Relaxed structures from a DFT study of S on C's site at the Si core of the basal 30° Shockley partial in SiC (P63mc)

They can include metastable forms and reference structures, such as a clean host or a free molecule. Learned potentials proposed many of the starting structures, and made any amorphous part.

The defect in the dipole's cell (C447SSi448), relaxed in r2SCAN:
896
Lattice="19.1785 -20.1684 -0.681 18.2296 20.1684 0.7312 0 0 12.3107" pbc="T T T"
Si 11.867 0.264 0.045
Si 20.79 -2.193 0.147
C 15.39 -0.329 0.083
C 17.272 -17.958 0.193
Si 20.836 -17.335 0.196
C 20.893 -5.36 0.245
Si 19.098 -4.73 0.229
C 19.036 -2.834 0.157
C 24.431 -2.801 0.226
Si 15.484 -2.218 0.189
Si 26.217 -2.13 0.226
C 15.553 -15.435 0.286
C 20.887 -15.445 0.25
Si 19.113 -14.812 0.26
C 19.14 -12.917 0.291
C 24.502 -12.932 0.317
Si 15.584 -12.289 0.325
Si 20.924 -12.297 0.293
C 15.592 -10.405 0.324
C 20.931 -10.407 0.304
Si 17.368 -9.774 0.302
Si 22.711 -9.777 0.332
C 17.359 -7.882 0.283
C 22.7 -7.877 0.332
Si 15.58 -7.261 0.297
Si 20.912 -7.253 0.288
C 15.559 -5.376 0.269
Si 13.78 -4.755 0.309
Si 24.473 -4.705 0.303
C 13.736 -2.863 0.272
Si 10.248 -2.319 0.335
C 13.806 -12.903 0.364
C 10.258 -10.389 0.426
C 26.29 -10.41 0.39
Si 12.037 -9.773 0.375
C 12.033 -7.892 0.355
Si 10.253 -7.285 0.416
Si 26.287 -7.219 0.401
C 10.249 -5.413 0.42
C 26.282 -5.298 0.368
Si 28.073 -9.774 0.455
C 28.069 -7.859 0.482
Si 8.479 -4.785 0.495
C 8.485 -2.907 0.534
C 31.678 -5.353 0.602
Si 29.903 -4.702 0.556
C 29.957 -2.805 0.624
Si 8.667 0.246 0.591
C 3.221 -2.845 0.666
Si 4.999 -2.223 0.65
Si 31.767 -2.191 0.701
C 5.074 -0.329 0.749
C 31.886 -0.297 0.841
Si 3.326 0.311 0.778
Si 35.425 0.321 0.84
Si 30.149 0.347 0.916
C 3.425 2.2 0.874
Si 7.051 2.784 0.939
C 8.847 2.113 0.989
C 30.205 2.244 1.026
Si 33.742 2.845 0.963
C 7.09 4.682 0.997
Si 5.304 5.333 0.966
Si 7.113 7.853 1.044
Si 28.481 2.974 1.142
Si 10.698 5.294 1.123
Si 32.018 5.375 1.069
C 10.691 7.209 1.126
C 28.492 4.829 1.162
Si 26.71 5.424 1.239
C 26.709 7.3 1.23
Si 12.474 7.851 1.207
Si 28.488 7.907 1.171
C 12.466 9.752 1.219
Si 24.927 10.401 1.226
C 24.929 12.282 1.222
C 24.995 2.257 1.315
C 12.496 4.683 1.258
C 23.183 4.763 1.318
Si 16.075 5.351 1.326
Si 21.403 5.379 1.339
C 16.052 7.247 1.283
C 21.384 7.271 1.307
Si 17.828 7.878 1.303
Si 23.154 7.901 1.282
C 17.818 9.767 1.292
C 23.15 9.78 1.264
Si 14.251 10.388 1.263
Si 19.598 10.401 1.291
C 14.256 12.29 1.284
C 19.605 12.294 1.299
Si 12.477 12.92 1.253
Si 17.83 12.915 1.309
Si 23.16 12.909 1.269
C 17.856 14.805 1.341
C 23.175 14.792 1.3
Si 16.086 15.438 1.342
Si 21.412 15.431 1.337
Si 25.067 0.357 1.449
C 14.337 2.19 1.419
C 19.698 2.223 1.421
Si 12.523 2.785 1.353
Si 17.912 2.84 1.423
Si 23.219 2.878 1.37
C 17.862 4.73 1.355
C 16.137 17.333 1.404
Si 17.927 17.963 1.419
C 23.335 -0.292 1.523
Si 19.795 0.328 1.534
C 18.005 19.858 1.497
C 18.049 -0.319 1.569
Si 14.448 0.298 1.597
C 19.932 -17.961 1.721
Si 18.168 -17.33 1.74
C 16.381 -2.847 1.726
C 21.72 -2.823 1.687
Si 18.133 -2.207 1.684
Si 23.49 -2.175 1.74
C 12.659 -0.352 1.691
C 18.216 -15.441 1.794
Si 16.447 -14.806 1.824
Si 21.793 -14.819 1.799
C 21.819 -12.921 1.83
Si 18.251 -12.293 1.835
C 18.257 -10.406 1.84
Si 20.035 -9.776 1.838
C 14.694 -7.881 1.846
C 20.025 -7.883 1.823
Si 18.244 -7.256 1.815
C 18.22 -5.369 1.777
C 23.578 -5.336 1.833
Si 16.436 -4.739 1.79
Si 21.774 -4.721 1.781
C 27.205 -2.72 1.833
Si 12.824 -2.234 1.805
C 16.47 -12.915 1.854
Si 12.924 -12.274 1.913
Si 23.607 -12.301 1.853
C 12.928 -10.397 1.905
C 23.611 -10.404 1.873
Si 14.702 -9.771 1.866
Si 25.394 -9.765 1.919
C 25.387 -7.85 1.927
Si 12.913 -7.266 1.882
Si 23.595 -7.234 1.873
C 12.893 -5.379 1.865
Si 11.113 -4.758 1.942
Si 27.191 -4.653 1.92
C 11.064 -2.832 1.949
Si 9.365 -9.773 1.974
C 9.363 -7.897 1.961
Si 7.59 -7.275 2.021
Si 28.968 -7.226 2.041
C 7.598 -5.4 2.044
C 28.977 -5.319 2.059
Si 5.839 -4.75 2.105
Si 7.665 -2.26 2.116
Si 32.587 -4.723 2.165
C 5.876 -2.857 2.163
C 32.641 -2.826 2.235
Si 2.35 -2.209 2.217
Si 29.055 -2.157 2.158
C 7.826 -0.368 2.194
Si 34.439 -2.201 2.271
C 2.421 -0.315 2.294
Si 0.669 0.318 2.317
Si 6.026 0.285 2.277
C 34.525 -0.306 2.368
Si 32.768 0.33 2.406
Si 27.637 0.551 2.352
C 6.125 2.172 2.445
Si 4.344 2.817 2.431
C 29.278 -0.292 2.459
C 32.847 2.22 2.497
C 4.394 4.709 2.489
Si 9.781 2.725 2.619
Si 31.095 2.863 2.567
C 9.791 4.643 2.626
C 31.126 4.751 2.614
Si 8.002 5.305 2.561
C 8.009 7.218 2.587
C 27.62 2.372 2.703
Si 29.371 5.42 2.693
C 29.377 7.297 2.702
Si 9.794 7.846 2.655
C 9.788 9.753 2.683
Si 11.571 10.39 2.748
Si 25.849 2.923 2.826
C 25.828 4.796 2.795
Si 13.395 5.328 2.799
Si 24.054 5.404 2.843
C 13.375 7.231 2.761
C 18.72 7.26 2.848
C 24.044 7.288 2.818
Si 15.155 7.866 2.811
Si 20.493 7.888 2.844
Si 25.818 7.907 2.775
C 15.145 9.759 2.807
C 20.486 9.774 2.828
C 25.816 9.78 2.757
Si 16.927 10.395 2.829
Si 22.263 10.404 2.808
C 11.571 12.299 2.776
C 16.934 12.292 2.843
C 22.269 12.292 2.81
Si 15.156 12.914 2.833
Si 20.497 12.915 2.839
C 11.605 2.135 2.895
C 22.346 2.249 2.917
Si 15.236 2.825 2.947
Si 20.569 2.86 2.945
C 15.189 4.715 2.866
C 20.524 4.747 2.888
Si 18.742 5.366 2.887
C 15.182 14.807 2.865
C 20.519 14.802 2.87
Si 18.752 15.435 2.889
C 18.798 17.329 2.947
C 26.059 -0.243 2.995
Si 22.437 0.358 3.035
C 17.031 2.209 2.97
C 15.396 -0.333 3.126
C 20.69 -0.306 3.085
Si 17.142 0.312 3.084
C 19.029 -2.834 3.226
Si 20.792 -2.204 3.199
C 17.272 -17.957 3.27
Si 20.837 -17.335 3.272
C 20.888 -15.445 3.327
Si 19.114 -14.812 3.338
C 15.561 -5.376 3.344
C 20.887 -5.376 3.313
Si 19.099 -4.729 3.305
C 13.736 -2.867 3.329
C 24.429 -2.771 3.293
Si 15.484 -2.222 3.255
Si 26.217 -2.115 3.299
Si 11.79 0.254 3.293
C 15.554 -15.435 3.363
C 13.807 -12.903 3.441
C 19.14 -12.917 3.369
C 24.501 -12.929 3.394
Si 15.585 -12.288 3.401
Si 20.925 -12.295 3.37
C 15.592 -10.405 3.399
C 20.931 -10.404 3.381
Si 17.368 -9.774 3.379
Si 22.713 -9.771 3.404
C 12.033 -7.892 3.432
C 17.36 -7.882 3.36
C 22.703 -7.872 3.4
Si 15.582 -7.261 3.375
Si 20.912 -7.257 3.359
C 26.279 -5.297 3.446
Si 13.781 -4.757 3.382
Si 24.47 -4.671 3.377
C 10.257 -10.387 3.504
C 26.289 -10.407 3.465
Si 12.037 -9.773 3.451
Si 28.071 -9.771 3.532
Si 10.253 -7.286 3.484
Si 26.284 -7.21 3.477
C 10.248 -5.416 3.491
C 28.067 -7.856 3.56
Si 8.476 -4.791 3.584
Si 29.898 -4.701 3.634
C 8.473 -2.917 3.645
Si 10.228 -2.317 3.596
C 31.676 -5.352 3.679
C 3.222 -2.845 3.738
C 29.942 -2.804 3.702
Si 5.001 -2.222 3.72
Si 31.755 -2.187 3.78
C 5.083 -0.328 3.792
Si 3.33 0.31 3.835
Si 8.593 0.261 3.84
C 31.864 -0.293 3.936
Si 35.427 0.321 3.917
C 3.428 2.2 3.949
Si 30.107 0.354 4.008
Si 7.036 2.8 4.024
Si 33.742 2.847 4.039
Si 5.3 5.338 4.044
C 8.812 2.137 4.085
C 30.207 2.242 4.109
C 7.082 4.692 4.076
Si 32.019 5.376 4.146
Si 7.112 7.855 4.12
C 10.217 -0.508 4.158
Si 28.475 2.931 4.226
C 28.487 4.806 4.243
Si 10.7 5.294 4.197
C 10.691 7.21 4.202
Si 28.487 7.909 4.249
C 12.502 4.688 4.329
Si 26.712 5.42 4.316
C 26.71 7.299 4.307
Si 12.474 7.85 4.284
C 12.466 9.752 4.295
C 23.15 9.78 4.342
Si 14.251 10.389 4.34
Si 24.927 10.402 4.303
C 24.93 12.283 4.299
Si 12.475 12.921 4.329
Si 23.16 12.91 4.344
C 24.996 2.275 4.389
Si 12.537 2.795 4.424
Si 23.213 2.872 4.444
C 17.86 4.73 4.433
C 23.181 4.763 4.393
Si 16.074 5.35 4.404
Si 21.403 5.379 4.416
C 16.051 7.247 4.361
C 21.383 7.271 4.384
Si 17.827 7.878 4.381
Si 23.154 7.9 4.36
C 17.818 9.767 4.37
Si 19.598 10.4 4.369
C 14.255 12.29 4.361
C 19.605 12.293 4.377
Si 17.83 12.915 4.387
C 17.856 14.804 4.419
C 23.175 14.793 4.373
Si 16.086 15.437 4.419
Si 21.412 15.431 4.412
C 23.36 -0.245 4.543
Si 25.101 0.383 4.492
C 14.355 2.192 4.492
C 19.695 2.228 4.494
Si 17.911 2.84 4.499
C 16.139 17.332 4.48
Si 17.928 17.963 4.497
C 18.029 -0.317 4.644
Si 19.781 0.333 4.606
C 18.006 19.858 4.576
C 21.682 -2.863 4.704
C 12.845 -0.367 4.749
Si 14.534 0.297 4.66
C 19.935 -17.962 4.799
Si 18.169 -17.331 4.818
Si 21.77 -4.726 4.839
C 16.372 -2.842 4.804
Si 18.135 -2.207 4.759
Si 23.419 -2.123 4.817
C 18.216 -15.442 4.872
Si 16.447 -14.806 4.902
Si 21.789 -14.815 4.877
C 16.47 -12.913 4.932
C 21.817 -12.919 4.907
Si 18.251 -12.292 4.912
Si 23.606 -12.301 4.93
C 18.258 -10.405 4.917
C 23.611 -10.405 4.949
Si 14.707 -9.776 4.944
Si 20.036 -9.774 4.916
C 14.705 -7.894 4.923
C 20.026 -7.88 4.902
Si 18.244 -7.252 4.893
Si 23.595 -7.235 4.94
C 12.927 -5.418 4.943
C 18.221 -5.365 4.856
C 23.577 -5.344 4.907
Si 16.435 -4.735 4.868
C 27.206 -2.731 4.912
Si 12.872 -2.261 4.879
Si 12.925 -12.273 4.99
C 12.929 -10.396 4.983
Si 25.394 -9.766 4.995
C 9.365 -7.89 5.039
C 25.388 -7.853 5.003
Si 12.93 -7.285 4.96
Si 11.154 -4.837 5.016
Si 27.191 -4.658 4.991
C 11.165 -3.009 5.019
Si 9.366 -9.769 5.052
Si 7.589 -7.277 5.1
Si 28.968 -7.229 5.117
C 7.59 -5.405 5.125
C 28.977 -5.324 5.137
Si 5.83 -4.756 5.183
Si 32.589 -4.725 5.24
C 5.844 -2.87 5.243
Si 7.602 -2.252 5.198
Si 29.027 -2.147 5.228
C 32.646 -2.829 5.305
Si 2.357 -2.21 5.294
Si 34.441 -2.201 5.345
C 7.614 -0.359 5.295
C 2.439 -0.314 5.371
C 34.532 -0.307 5.442
Si 0.677 0.316 5.395
Si 5.929 0.301 5.369
C 29.166 -0.261 5.519
Si 32.78 0.332 5.472
C 6.101 2.186 5.525
Si 4.334 2.829 5.511
C 32.851 2.221 5.574
Si 31.099 2.867 5.639
C 4.388 4.717 5.567
Si 8.003 5.306 5.637
Si 9.8 2.738 5.687
C 9.797 4.65 5.702
C 31.128 4.754 5.69
C 8.009 7.218 5.664
Si 9.794 7.845 5.732
C 27.592 2.377 5.775
Si 29.373 5.425 5.761
C 13.374 7.228 5.839
C 29.378 7.3 5.776
C 9.789 9.752 5.759
C 25.817 9.782 5.834
Si 11.572 10.39 5.825
C 10.243 -0.516 5.898
Si 25.837 2.938 5.896
C 15.188 4.714 5.946
C 25.823 4.806 5.875
Si 13.393 5.325 5.88
Si 24.049 5.404 5.919
C 18.72 7.26 5.926
C 24.042 7.289 5.897
Si 15.154 7.865 5.888
Si 20.494 7.887 5.922
Si 25.817 7.907 5.852
C 15.145 9.759 5.885
C 20.487 9.773 5.906
Si 16.927 10.394 5.906
Si 22.263 10.405 5.886
C 11.572 12.298 5.853
C 16.934 12.291 5.92
C 22.27 12.293 5.888
Si 15.156 12.914 5.91
Si 20.498 12.916 5.916
C 15.183 14.806 5.942
C 20.52 14.803 5.948
C 11.637 2.154 5.955
C 22.348 2.239 5.988
Si 15.235 2.823 6.028
Si 20.579 2.852 6.019
C 20.524 4.745 5.966
Si 18.744 5.365 5.964
Si 18.753 15.436 5.967
C 18.801 17.331 6.025
C 20.674 -0.283 6.146
C 25.944 -0.282 6.052
Si 22.447 0.306 6.09
Si 27.59 0.557 6.137
C 17.033 2.209 6.053
Si 20.848 -2.17 6.241
C 15.392 -0.329 6.239
Si 11.868 0.264 6.2
Si 17.145 0.312 6.181
C 17.271 -17.958 6.348
C 19.045 -2.822 6.297
C 24.484 -2.842 6.325
Si 15.489 -2.218 6.345
Si 20.835 -17.335 6.352
C 15.553 -15.435 6.441
C 20.887 -15.445 6.405
Si 19.113 -14.812 6.416
C 19.14 -12.917 6.446
Si 20.924 -12.296 6.448
C 17.362 -7.88 6.439
Si 20.913 -7.249 6.437
C 15.562 -5.375 6.425
C 20.896 -5.364 6.396
Si 19.105 -4.713 6.379
Si 24.482 -4.704 6.443
C 13.739 -2.862 6.429
Si 26.205 -2.137 6.359
C 13.806 -12.903 6.519
C 24.502 -12.932 6.471
Si 15.585 -12.288 6.48
C 15.592 -10.404 6.48
C 20.93 -10.406 6.459
C 26.29 -10.411 6.542
Si 12.037 -9.773 6.53
Si 17.369 -9.772 6.457
Si 22.711 -9.776 6.478
C 12.033 -7.892 6.51
C 22.701 -7.879 6.47
Si 15.582 -7.259 6.453
C 26.29 -5.314 6.524
Si 13.782 -4.755 6.465
Si 10.249 -2.318 6.491
C 10.258 -10.389 6.581
Si 28.074 -9.776 6.609
C 28.073 -7.864 6.638
Si 10.253 -7.285 6.572
Si 26.291 -7.224 6.551
C 10.249 -5.413 6.575
Si 8.479 -4.785 6.65
Si 29.904 -4.703 6.703
C 8.486 -2.907 6.69
Si 8.667 0.246 6.746
C 31.679 -5.353 6.756
C 3.221 -2.845 6.822
C 29.961 -2.804 6.757
Si 4.999 -2.223 6.806
Si 31.77 -2.191 6.846
C 5.074 -0.329 6.904
Si 3.326 0.311 6.933
C 31.887 -0.296 6.994
Si 35.425 0.321 6.994
C 3.425 2.2 7.03
Si 30.151 0.35 7.062
C 8.847 2.113 7.144
Si 7.051 2.784 7.094
Si 33.742 2.846 7.117
Si 5.304 5.333 7.121
Si 23.152 -1.946 7.243
C 30.206 2.246 7.179
C 7.09 4.682 7.152
Si 32.018 5.376 7.224
Si 7.113 7.853 7.197
Si 28.483 2.98 7.291
C 28.492 4.833 7.316
Si 10.698 5.293 7.278
C 10.691 7.209 7.28
Si 28.488 7.907 7.326
C 12.497 4.683 7.413
Si 26.71 5.426 7.393
C 16.052 7.247 7.438
C 26.709 7.302 7.386
Si 12.474 7.85 7.362
Si 23.154 7.899 7.437
C 12.467 9.752 7.372
C 17.818 9.767 7.447
C 23.15 9.779 7.42
Si 14.251 10.388 7.418
Si 19.598 10.4 7.447
Si 24.927 10.401 7.382
C 14.257 12.289 7.439
C 24.929 12.282 7.377
Si 12.478 12.92 7.406
Si 23.16 12.909 7.424
C 25.006 2.265 7.469
Si 12.524 2.785 7.508
Si 23.214 2.859 7.511
C 17.863 4.73 7.511
C 23.181 4.754 7.473
Si 16.076 5.35 7.481
Si 21.403 5.375 7.493
C 21.384 7.268 7.463
Si 17.828 7.878 7.458
C 19.605 12.294 7.455
Si 17.83 12.915 7.464
C 17.855 14.805 7.496
C 23.175 14.792 7.456
Si 16.085 15.437 7.496
Si 21.412 15.431 7.493
Si 25.081 0.37 7.599
C 14.339 2.19 7.575
C 19.704 2.227 7.579
Si 17.917 2.84 7.578
C 16.137 17.333 7.558
Si 17.926 17.963 7.574
C 18.054 -0.317 7.728
C 23.348 -0.183 7.699
Si 19.8 0.331 7.674
C 18.005 19.858 7.652
C 21.659 -2.854 7.847
Si 18.154 -2.207 7.826
C 12.661 -0.352 7.847
Si 14.451 0.298 7.752
C 19.932 -17.961 7.877
Si 18.168 -17.33 7.895
C 18.215 -15.441 7.949
C 18.226 -5.363 7.932
Si 16.442 -4.736 7.945
Si 21.772 -4.723 7.931
C 16.392 -2.844 7.884
Si 16.447 -14.806 7.979
Si 21.792 -14.82 7.954
C 16.471 -12.914 8.01
C 21.818 -12.922 7.985
Si 18.251 -12.292 7.99
Si 23.606 -12.302 8.007
C 18.259 -10.405 7.995
C 23.61 -10.406 8.026
Si 14.702 -9.771 8.021
Si 20.037 -9.773 7.994
C 14.694 -7.881 8.001
C 20.03 -7.877 7.981
Si 12.913 -7.265 8.037
Si 18.247 -7.25 7.97
Si 23.589 -7.27 8.009
C 12.894 -5.379 8.02
C 23.578 -5.373 7.978
C 27.255 -2.727 7.979
Si 12.827 -2.234 7.96
Si 12.924 -12.274 8.068
C 12.928 -10.397 8.061
Si 9.365 -9.773 8.129
Si 25.395 -9.776 8.071
C 9.362 -7.898 8.116
C 25.391 -7.864 8.08
Si 11.114 -4.758 8.097
Si 27.206 -4.668 8.063
C 11.065 -2.832 8.104
Si 7.59 -7.275 8.176
Si 28.975 -7.233 8.192
C 7.598 -5.4 8.199
C 28.985 -5.324 8.215
Si 5.839 -4.75 8.26
Si 32.588 -4.724 8.319
C 5.876 -2.856 8.319
Si 7.665 -2.26 8.271
Si 29.104 -2.158 8.298
C 7.826 -0.368 8.35
C 32.641 -2.826 8.387
Si 2.35 -2.209 8.372
Si 34.439 -2.201 8.424
C 2.421 -0.315 8.45
Si 6.026 0.285 8.432
C 34.526 -0.306 8.523
Si 0.669 0.318 8.473
Si 27.66 0.576 8.493
C 29.288 -0.289 8.611
Si 32.769 0.331 8.559
C 6.125 2.172 8.6
Si 4.344 2.817 8.586
C 4.394 4.709 8.644
C 32.847 2.22 8.652
Si 31.095 2.864 8.721
Si 8.001 5.304 8.716
C 8.009 7.217 8.742
Si 9.781 2.725 8.774
C 9.791 4.643 8.781
C 31.126 4.752 8.769
Si 29.371 5.422 8.848
Si 9.795 7.843 8.809
C 9.791 9.748 8.837
C 27.627 2.384 8.858
C 13.375 7.23 8.916
C 29.377 7.298 8.858
Si 25.818 7.906 8.931
C 25.816 9.78 8.913
Si 11.573 10.387 8.903
C 11.576 12.296 8.93
Si 25.852 2.928 8.977
C 15.19 4.714 9.021
C 20.525 4.745 9.046
C 25.829 4.798 8.953
Si 13.395 5.328 8.954
Si 18.743 5.365 9.042
Si 24.052 5.4 8.995
C 18.72 7.259 9.004
C 24.043 7.285 8.974
Si 15.155 7.865 8.966
Si 20.494 7.887 8.999
C 15.145 9.759 8.963
C 20.486 9.773 8.984
Si 16.927 10.394 8.984
Si 22.263 10.404 8.963
C 16.934 12.291 8.998
C 22.269 12.292 8.966
Si 15.156 12.914 8.987
Si 20.497 12.915 8.994
C 15.183 14.807 9.02
C 20.518 14.802 9.026
Si 18.752 15.435 9.044
C 11.606 2.135 9.05
C 17.035 2.208 9.126
C 22.348 2.246 9.088
Si 15.238 2.824 9.102
Si 20.571 2.857 9.103
C 18.797 17.329 9.103
C 20.7 -0.306 9.242
C 26.093 -0.229 9.169
Si 17.146 0.311 9.238
Si 22.442 0.357 9.207
C 15.4 -0.333 9.284
C 17.271 -17.958 9.425
Si 20.837 -17.336 9.428
C 19.045 -2.831 9.394
S 24.461 -2.776 9.375
Si 15.49 -2.221 9.408
Si 20.807 -2.194 9.356
Si 11.79 0.254 9.448
C 15.554 -15.435 9.518
C 20.888 -15.446 9.483
Si 19.113 -14.812 9.493
C 19.14 -12.917 9.524
C 24.5 -12.929 9.549
Si 20.924 -12.297 9.525
C 20.93 -10.406 9.537
Si 17.369 -9.773 9.534
C 17.362 -7.88 9.514
Si 15.582 -7.26 9.53
Si 20.913 -7.254 9.52
C 15.562 -5.376 9.499
C 20.894 -5.362 9.48
Si 24.492 -4.934 9.536
Si 13.782 -4.757 9.537
Si 19.1 -4.726 9.461
C 13.74 -2.867 9.485
Si 26.507 -2.022 9.483
C 13.807 -12.903 9.596
Si 15.585 -12.288 9.556
C 15.593 -10.404 9.554
C 26.291 -10.412 9.621
Si 12.037 -9.773 9.606
Si 22.711 -9.779 9.56
C 12.033 -7.892 9.587
C 22.704 -7.879 9.557
Si 10.253 -7.286 9.639
Si 26.305 -7.258 9.631
C 10.247 -5.416 9.645
C 26.31 -5.34 9.602
C 10.257 -10.388 9.659
Si 28.078 -9.784 9.687
C 28.082 -7.873 9.715
Si 8.476 -4.791 9.739
C 31.68 -5.354 9.835
Si 29.906 -4.704 9.789
C 8.473 -2.917 9.8
Si 10.228 -2.317 9.751
C 3.221 -2.845 9.893
C 29.956 -2.805 9.861
Si 5 -2.222 9.875
Si 31.766 -2.187 9.937
C 5.083 -0.328 9.947
Si 3.33 0.31 9.99
Si 8.593 0.261 9.995
C 31.869 -0.293 10.092
Si 35.427 0.321 10.073
C 3.428 2.2 10.104
Si 30.114 0.357 10.164
C 8.812 2.137 10.241
Si 7.036 2.8 10.179
Si 33.742 2.846 10.195
C 7.082 4.692 10.232
Si 5.3 5.338 10.199
C 10.216 -0.508 10.313
C 30.209 2.243 10.266
Si 32.019 5.376 10.302
Si 7.113 7.851 10.276
Si 28.478 2.933 10.385
C 28.488 4.807 10.4
Si 10.7 5.294 10.352
C 10.691 7.208 10.357
Si 12.474 7.849 10.44
Si 28.488 7.909 10.405
C 24.996 2.265 10.543
C 12.502 4.687 10.484
Si 26.713 5.42 10.473
C 16.051 7.246 10.516
C 21.384 7.27 10.54
C 26.71 7.298 10.464
Si 17.828 7.877 10.536
Si 23.154 7.9 10.514
C 12.467 9.751 10.451
C 17.818 9.767 10.525
C 23.15 9.78 10.497
Si 14.251 10.388 10.496
Si 19.597 10.4 10.525
Si 24.927 10.402 10.459
C 14.257 12.289 10.517
C 19.605 12.293 10.533
C 24.93 12.283 10.454
Si 12.478 12.919 10.485
Si 17.83 12.915 10.542
Si 23.16 12.91 10.5
C 23.175 14.793 10.528
C 14.354 2.192 10.647
Si 12.536 2.795 10.579
Si 23.219 2.877 10.598
C 17.862 4.728 10.589
C 23.182 4.762 10.553
Si 16.075 5.349 10.559
Si 21.403 5.379 10.572
C 17.856 14.804 10.574
Si 16.086 15.437 10.575
Si 21.412 15.431 10.568
C 16.137 17.333 10.636
Si 25.117 0.38 10.666
C 19.699 2.22 10.658
Si 17.911 2.837 10.656
Si 17.927 17.963 10.652
C 18.006 19.858 10.731
C 18.036 -0.318 10.806
C 23.358 -0.269 10.762
Si 14.534 0.297 10.814
Si 19.79 0.324 10.763
C 21.712 -2.825 10.937
Si 18.135 -2.206 10.913
C 12.844 -0.367 10.904
C 19.935 -17.962 10.954
Si 18.169 -17.331 10.973
C 18.216 -15.442 11.027
Si 21.789 -14.816 11.032
Si 18.243 -7.254 11.049
C 18.22 -5.365 11.012
Si 16.433 -4.737 11.024
Si 21.772 -4.73 11.012
C 16.377 -2.842 10.963
Si 12.871 -2.261 11.033
Si 16.447 -14.806 11.057
C 16.47 -12.914 11.088
C 21.817 -12.919 11.063
Si 12.925 -12.273 11.145
Si 18.251 -12.293 11.068
Si 23.606 -12.303 11.087
C 12.929 -10.396 11.138
C 18.258 -10.405 11.073
C 23.61 -10.405 11.108
Si 14.707 -9.777 11.099
Si 20.036 -9.775 11.073
C 14.705 -7.894 11.078
C 20.027 -7.879 11.06
Si 12.93 -7.286 11.114
Si 23.59 -7.274 11.112
C 12.927 -5.419 11.097
C 23.575 -5.372 11.079
C 27.247 -2.731 11.094
Si 23.398 -2.098 11.117
Si 9.366 -9.769 11.207
Si 25.396 -9.776 11.153
C 9.365 -7.889 11.194
C 25.391 -7.862 11.161
Si 11.153 -4.838 11.171
Si 27.205 -4.673 11.155
C 11.165 -3.009 11.173
Si 7.589 -7.277 11.255
Si 28.974 -7.234 11.274
C 7.59 -5.405 11.28
C 28.982 -5.327 11.293
Si 5.829 -4.756 11.338
Si 32.59 -4.725 11.398
C 5.843 -2.87 11.398
Si 7.602 -2.252 11.353
Si 2.357 -2.21 11.45
Si 29.068 -2.145 11.406
C 7.614 -0.359 11.45
C 32.646 -2.829 11.467
Si 34.442 -2.201 11.503
C 2.439 -0.314 11.526
Si 5.929 0.301 11.524
C 34.532 -0.307 11.599
Si 0.677 0.316 11.55
Si 32.781 0.332 11.63
C 29.173 -0.261 11.676
C 6.101 2.186 11.681
C 32.851 2.221 11.73
Si 4.334 2.828 11.666
C 4.388 4.717 11.722
Si 9.8 2.738 11.842
Si 31.1 2.865 11.797
C 31.128 4.753 11.846
Si 8.003 5.305 11.793
C 8.009 7.217 11.821
C 27.592 2.372 11.932
C 9.797 4.65 11.858
Si 29.373 5.424 11.918
C 29.378 7.299 11.932
Si 9.795 7.842 11.889
C 9.79 9.749 11.918
C 25.823 4.801 12.031
Si 13.393 5.325 12.035
C 13.374 7.228 11.995
Si 15.154 7.865 12.044
Si 25.819 7.908 12.008
C 15.145 9.758 12.04
C 25.817 9.782 11.99
Si 11.573 10.387 11.981
Si 22.263 10.405 12.041
C 11.575 12.296 12.009
C 22.27 12.294 12.043
C 10.242 -0.516 12.053
C 11.636 2.154 12.109
Si 25.836 2.932 12.055
C 15.187 4.714 12.102
C 20.526 4.743 12.122
Si 18.744 5.364 12.12
Si 24.051 5.407 12.075
C 18.721 7.259 12.081
C 24.043 7.29 12.051
Si 20.494 7.888 12.077
C 20.486 9.774 12.062
Si 16.927 10.394 12.062
C 16.934 12.291 12.076
Si 15.157 12.913 12.066
Si 20.498 12.916 12.072
C 15.183 14.806 12.098
C 20.52 14.803 12.103
Si 18.753 15.436 12.122
C 25.951 -0.286 12.212
C 17.03 2.209 12.208
C 22.354 2.244 12.161
Si 15.232 2.823 12.183
Si 20.57 2.855 12.181
C 18.801 17.331 12.181
C 20.698 -0.305 12.319
Si 17.14 0.314 12.337
Si 22.441 0.36 12.289
Si 27.596 0.555 12.303
